Relaxed point defects in InAlS3 (P61)

Each is one defect in a periodic cell, named by the atoms that it adds and removes. Nearby atoms may have rearranged, and its site needn't be the most stable one. Unless it was free, the lattice is the bulk crystal's, which may come from another functional.

In in place of one S atom (Al18In19S53, charge -3), loosely relaxed in r2SCAN:
90
Lattice="10.1677 5.8703 0 0 11.7406 0 0 0 17.9637" pbc="T T T"
In 2.269 7.892 0.01
In 5.689 13.706 0.043
S 0.989 10.1 0.109
S 7.775 10.132 0.071
S 4.393 4.16 0.217
S 1.056 5.706 0.319
S 7.746 5.799 0.257
S 4.337 11.635 0.29
Al 0.919 9.883 2.392
Al 7.768 9.941 2.361
Al 4.441 3.947 2.506
S 2.304 8.107 2.634
S 9.138 8.154 2.554
S 5.752 13.883 2.703
In 1.185 5.894 2.99
In 7.915 6 2.977
S 5.703 9.622 3.037
S 9.009 15.531 3.039
In 4.459 11.749 3.082
S 8.813 11.813 3.118
S 5.358 5.898 3.198
S 1.881 11.777 3.157
S 2.389 3.715 3.323
Al 9.132 11.385 5.364
Al 5.546 6.071 5.503
Al 2.008 11.65 5.453
S 1.114 6.124 5.622
S 7.734 6.648 5.563
S 4.187 12.02 5.659
In 2.381 4.005 6.043
In 8.357 15.548 6.023
S 1.018 1.834 6.244
In 8.327 9.048 6.155
S 4.903 4.021 6.286
S 4.17 7.635 6.255
S 1.042 9.883 6.31
In 5.653 9.994 6.256
S 7.659 12.693 6.401
Al 1.325 1.774 8.529
Al 4.433 7.781 8.494
Al 8.059 13.29 8.526
S 2.18 3.859 8.73
In 7.858 9.434 8.912
In 1.019 9.837 8.873
S 8.735 15.355 8.95
In 4.676 3.882 8.954
S 5.259 9.746 9.011
S 2.289 7.592 9.209
S 2.611 11.821 9.233
S 5.855 13.395 9.237
S 5.746 6.114 9.322
S 9.491 7.088 9.343
S 9.234 11.668 9.445
Al 2.338 7.88 11.447
Al 9.302 7.64 11.477
Al 5.864 13.706 11.478
S 4.521 3.736 11.699
S 7.907 9.366 11.674
S 1.043 9.681 11.703
In 2.408 11.729 11.853
In 5.676 5.934 11.951
In 9.064 11.591 11.951
S 8.205 5.789 12.238
S 1.46 5.922 12.217
S 4.912 11.782 12.232
S 1.171 2.126 12.332
S 4.4 8.074 12.328
S 7.909 13.816 12.363
Al 1.222 5.966 14.463
Al 7.964 5.964 14.48
Al 4.619 11.864 14.488
S 5.75 5.729 14.677
S 2.433 11.523 14.673
S 9.19 11.495 14.69
In 1.198 1.915 14.954
In 4.509 7.873 14.958
In 7.946 13.66 14.975
S 2.425 4.171 15.17
S 8.863 7.866 15.249
S 5.78 10.057 15.201
S 9.133 15.912 15.209
S 2.019 7.866 15.323
S 5.459 13.753 15.332
Al 2.257 4.03 17.437
Al 5.583 9.945 17.502
Al 8.973 15.813 17.497
S 1.378 1.981 17.631
S 4.744 7.866 17.639
S 8.169 13.722 17.664
In 9.046 7.916 17.893

In in place of one S atom (Al18In19S53, charge +2, atomic moments summing to 0.5 μB), relaxed in r2SCAN:
90
Lattice="10.1677 5.8703 0 0 11.7406 0 0 0 17.9637" pbc="T T T"
In 2.277 7.884 0.01
In 5.6 13.703 0
S 1.034 2.045 0.237
S 7.761 9.938 0.235
S 0.924 10.048 0.221
S 4.19 4.088 0.252
S 7.747 5.771 0.309
S 4.35 11.528 0.407
S 0.938 5.803 0.45
Al 4.371 3.876 2.504
Al 0.958 9.806 2.485
Al 8.003 9.927 2.522
In 0.057 2.174 2.731
S 2.457 8.149 2.707
S 5.744 13.872 2.686
In 8.005 5.835 3.046
In 4.61 11.67 2.995
In 1.162 6.062 3.089
S 5.377 5.785 3.196
S 1.885 11.796 3.216
S 8.777 11.903 3.236
S 5.965 9.51 3.329
S 9.107 15.332 3.345
S 2.265 3.761 3.416
Al 5.581 5.737 5.468
Al 2.193 11.633 5.504
Al 8.974 11.716 5.524
S 4.426 11.842 5.575
S 7.792 6.059 5.714
S 1.026 6.156 5.742
In 5.727 9.718 5.978
In 9.037 15.649 6.019
In 2.236 4.015 6.15
S 1.04 1.73 6.174
S 4.412 7.55 6.178
S 7.739 13.463 6.238
S 4.716 3.861 6.34
S 1.363 9.73 6.294
S 8.223 9.766 6.3
Al 1.169 1.812 8.468
Al 4.599 7.703 8.455
Al 7.965 13.595 8.509
S 5.458 9.775 8.628
S 2.009 3.882 8.745
S 8.827 15.656 8.693
In 4.513 3.885 9.017
In 1.134 9.714 8.967
In 7.933 9.783 8.972
S 9.168 7.546 9.093
S 2.458 7.555 9.203
S 2.43 11.857 9.212
S 5.815 13.447 9.218
S 5.796 6.018 9.309
S 9.197 11.919 9.333
Al 9.141 7.763 11.352
Al 2.397 7.79 11.48
Al 5.776 13.696 11.483
S 7.829 9.552 11.646
S 4.405 3.714 11.703
S 1.041 9.571 11.667
In 2.339 11.668 11.856
S 1.112 2.151 12.028
In 5.651 5.864 11.952
In 9.038 11.721 11.987
S 8.218 5.826 12.09
S 1.421 5.871 12.243
S 4.836 11.747 12.21
S 4.449 8.036 12.324
S 7.831 13.903 12.326
Al 7.991 5.911 14.342
In 1.158 2.022 14.515
Al 1.128 5.979 14.502
Al 4.552 11.865 14.476
S 5.797 5.673 14.653
S 9.093 11.542 14.688
S 2.321 11.617 14.668
In 4.517 7.805 14.967
S 8.855 7.911 15.007
In 7.873 13.706 14.971
S 5.714 10.056 15.238
S 9.176 15.917 15.165
S 2.195 4.105 15.348
S 2.029 7.841 15.337
S 5.377 13.754 15.327
Al 8.954 15.797 17.433
In 8.84 7.818 17.46
Al 5.554 9.854 17.507
Al 2.008 4.013 17.63
S 4.754 7.777 17.668
S 8.081 13.745 17.655

In in place of one S atom (Al18In19S53, charge +4, atomic moments summing to 0.6 μB), loosely relaxed in r2SCAN:
90
Lattice="10.1677 5.8703 0 0 11.7406 0 0 0 17.9637" pbc="T T T"
S 7.845 5.875 0.002
In 5.689 13.736 0.007
S 1.036 10.087 0.126
S 4.361 4.173 0.248
In 9.192 7.991 0.231
S 0.967 5.719 0.33
S 7.767 10.048 0.256
S 4.409 11.596 0.333
Al 1.01 9.829 2.369
Al 4.371 3.888 2.499
In 7.765 5.839 2.522
Al 7.722 9.792 2.528
S 2.314 8.048 2.696
S 5.754 13.895 2.724
S 9.035 7.955 2.826
In 1.089 5.899 2.97
In 4.472 11.772 2.96
S 9.024 15.48 3.073
S 5.387 5.832 3.234
S 1.908 11.745 3.171
S 8.726 11.67 3.301
S 2.304 3.719 3.351
S 5.669 9.587 3.36
Al 2.145 11.592 5.416
Al 5.556 5.759 5.504
Al 9.006 11.632 5.561
In 9.102 15.514 5.565
S 1.025 6.123 5.728
S 4.326 11.974 5.681
In 2.235 3.981 5.943
S 7.8 5.918 5.876
In 5.61 9.852 5.955
S 0.966 1.671 6.208
S 4.431 7.595 6.19
S 7.803 13.5 6.218
S 1.267 9.729 6.342
S 4.722 3.884 6.369
S 8.123 9.746 6.474
Al 1.732 1.774 8.268
In 8.096 6.211 8.377
Al 4.528 7.819 8.439
Al 7.913 13.703 8.484
S 2.002 3.891 8.686
S 5.29 9.903 8.662
In 4.51 3.912 8.992
In 1.174 9.706 9.03
In 7.722 10.108 9.006
S 8.835 15.671 9.094
S 2.441 7.525 9.215
S 5.793 13.477 9.195
S 5.755 6.144 9.349
S 9.185 12.068 9.322
S 2.442 11.822 9.378
Al 2.445 7.794 11.519
S 7.945 9.584 11.497
Al 5.764 13.693 11.5
S 4.403 3.76 11.62
S 1.081 9.561 11.701
In 9.082 11.817 12.012
S 8.182 5.884 12.077
In 2.275 11.68 12.141
S 1.129 2.169 12.219
In 5.629 5.819 12.213
S 1.452 5.871 12.178
S 4.819 11.764 12.214
S 7.81 13.941 12.339
S 4.505 8.018 12.355
Al 9.083 7.916 12.502
Al 8.043 5.841 14.387
Al 1.23 5.986 14.455
Al 4.645 11.837 14.502
S 9.181 11.519 14.649
S 5.844 5.64 14.767
S 8.885 7.909 14.825
S 2.425 11.549 14.754
In 1.296 2.016 14.897
In 4.563 7.816 15.044
In 7.931 13.664 14.998
S 9.291 15.854 15.07
S 2.469 4.224 15.185
S 5.826 10.027 15.206
S 2.071 7.875 15.301
S 5.451 13.75 15.323
Al 9.083 15.807 17.328
Al 2.226 4.078 17.452
Al 5.602 9.891 17.471
S 1.366 1.987 17.594
S 4.764 7.827 17.71
S 8.177 13.787 17.663
In 2.274 7.844 17.951

In in place of one Al atom (Al17In19S54, charge -2), relaxed in r2SCAN:
90
Lattice="10.1677 5.8703 0 0 11.7406 0 0 0 17.9637" pbc="T T T"
In 2.227 7.861 0.009
In 5.639 13.695 0.018
S 4.324 4.13 0.217
S 7.648 10.15 0.235
S 1.012 5.699 0.305
S 0.833 9.979 0.289
S 4.25 11.603 0.325
S 7.357 5.125 0.631
Al 7.781 9.718 2.415
Al 4.418 3.922 2.477
Al 0.995 9.742 2.55
S 9.089 7.942 2.657
S 2.366 7.983 2.714
S 5.765 13.877 2.697
In 1.13 5.818 2.951
In 7.873 5.821 2.987
In 4.511 11.732 2.961
S 8.77 11.648 3.2
S 1.965 11.682 3.23
S 2.352 3.654 3.323
S 5.289 5.853 3.27
S 5.729 9.574 3.346
S 9.146 15.388 3.45
Al 5.579 5.758 5.505
Al 2.216 11.644 5.494
Al 9.006 11.621 5.458
S 1.046 6.056 5.672
S 7.783 6.054 5.708
S 4.42 11.948 5.683
In 2.274 3.905 5.964
In 5.674 9.796 5.969
In 9.059 15.669 6.012
S 1.022 1.7 6.21
S 4.409 7.574 6.21
S 7.824 13.422 6.202
S 4.761 3.857 6.344
S 8.166 9.745 6.329
S 1.391 9.753 6.352
Al 1.168 1.875 8.495
Al 4.609 7.747 8.465
Al 8.011 13.595 8.461
S 5.456 9.807 8.639
S 2.047 3.936 8.66
S 8.835 15.67 8.677
In 4.521 3.92 8.985
In 1.153 9.816 8.981
In 7.965 9.788 8.975
S 2.463 7.632 9.19
S 5.866 13.488 9.202
S 5.784 6.06 9.33
S 9.233 7.638 9.25
S 2.438 11.943 9.288
S 9.257 11.953 9.286
Al 2.42 7.865 11.454
Al 5.806 13.717 11.472
S 7.646 9.819 11.587
S 4.418 3.725 11.662
S 1.066 9.639 11.652
In 9.165 7.896 11.907
In 9.049 11.822 11.95
In 5.643 5.856 12.021
In 2.354 11.768 11.956
S 8.137 5.602 12.113
S 1.429 5.962 12.16
S 4.883 11.771 12.173
S 1.422 2.291 12.263
S 4.461 8.052 12.327
S 7.846 13.974 12.325
Al 8.001 5.914 14.376
Al 1.222 6.045 14.441
Al 4.595 11.829 14.45
S 8.901 7.944 14.567
S 2.401 11.498 14.615
S 9.186 11.558 14.616
S 5.783 5.736 14.708
In 1.263 2.002 14.926
In 4.521 7.861 15.024
In 7.893 13.673 14.991
S 2.469 4.312 15.123
S 5.779 10.06 15.219
S 2.021 7.954 15.29
S 5.395 13.742 15.28
S 9.076 15.91 15.339
S 1.411 1.991 17.449
Al 2.218 4.014 17.371
Al 5.562 9.959 17.518
S 8.109 13.473 17.613
Al 8.822 15.601 17.621
In 8.757 7.555 17.663
S 4.702 7.876 17.69
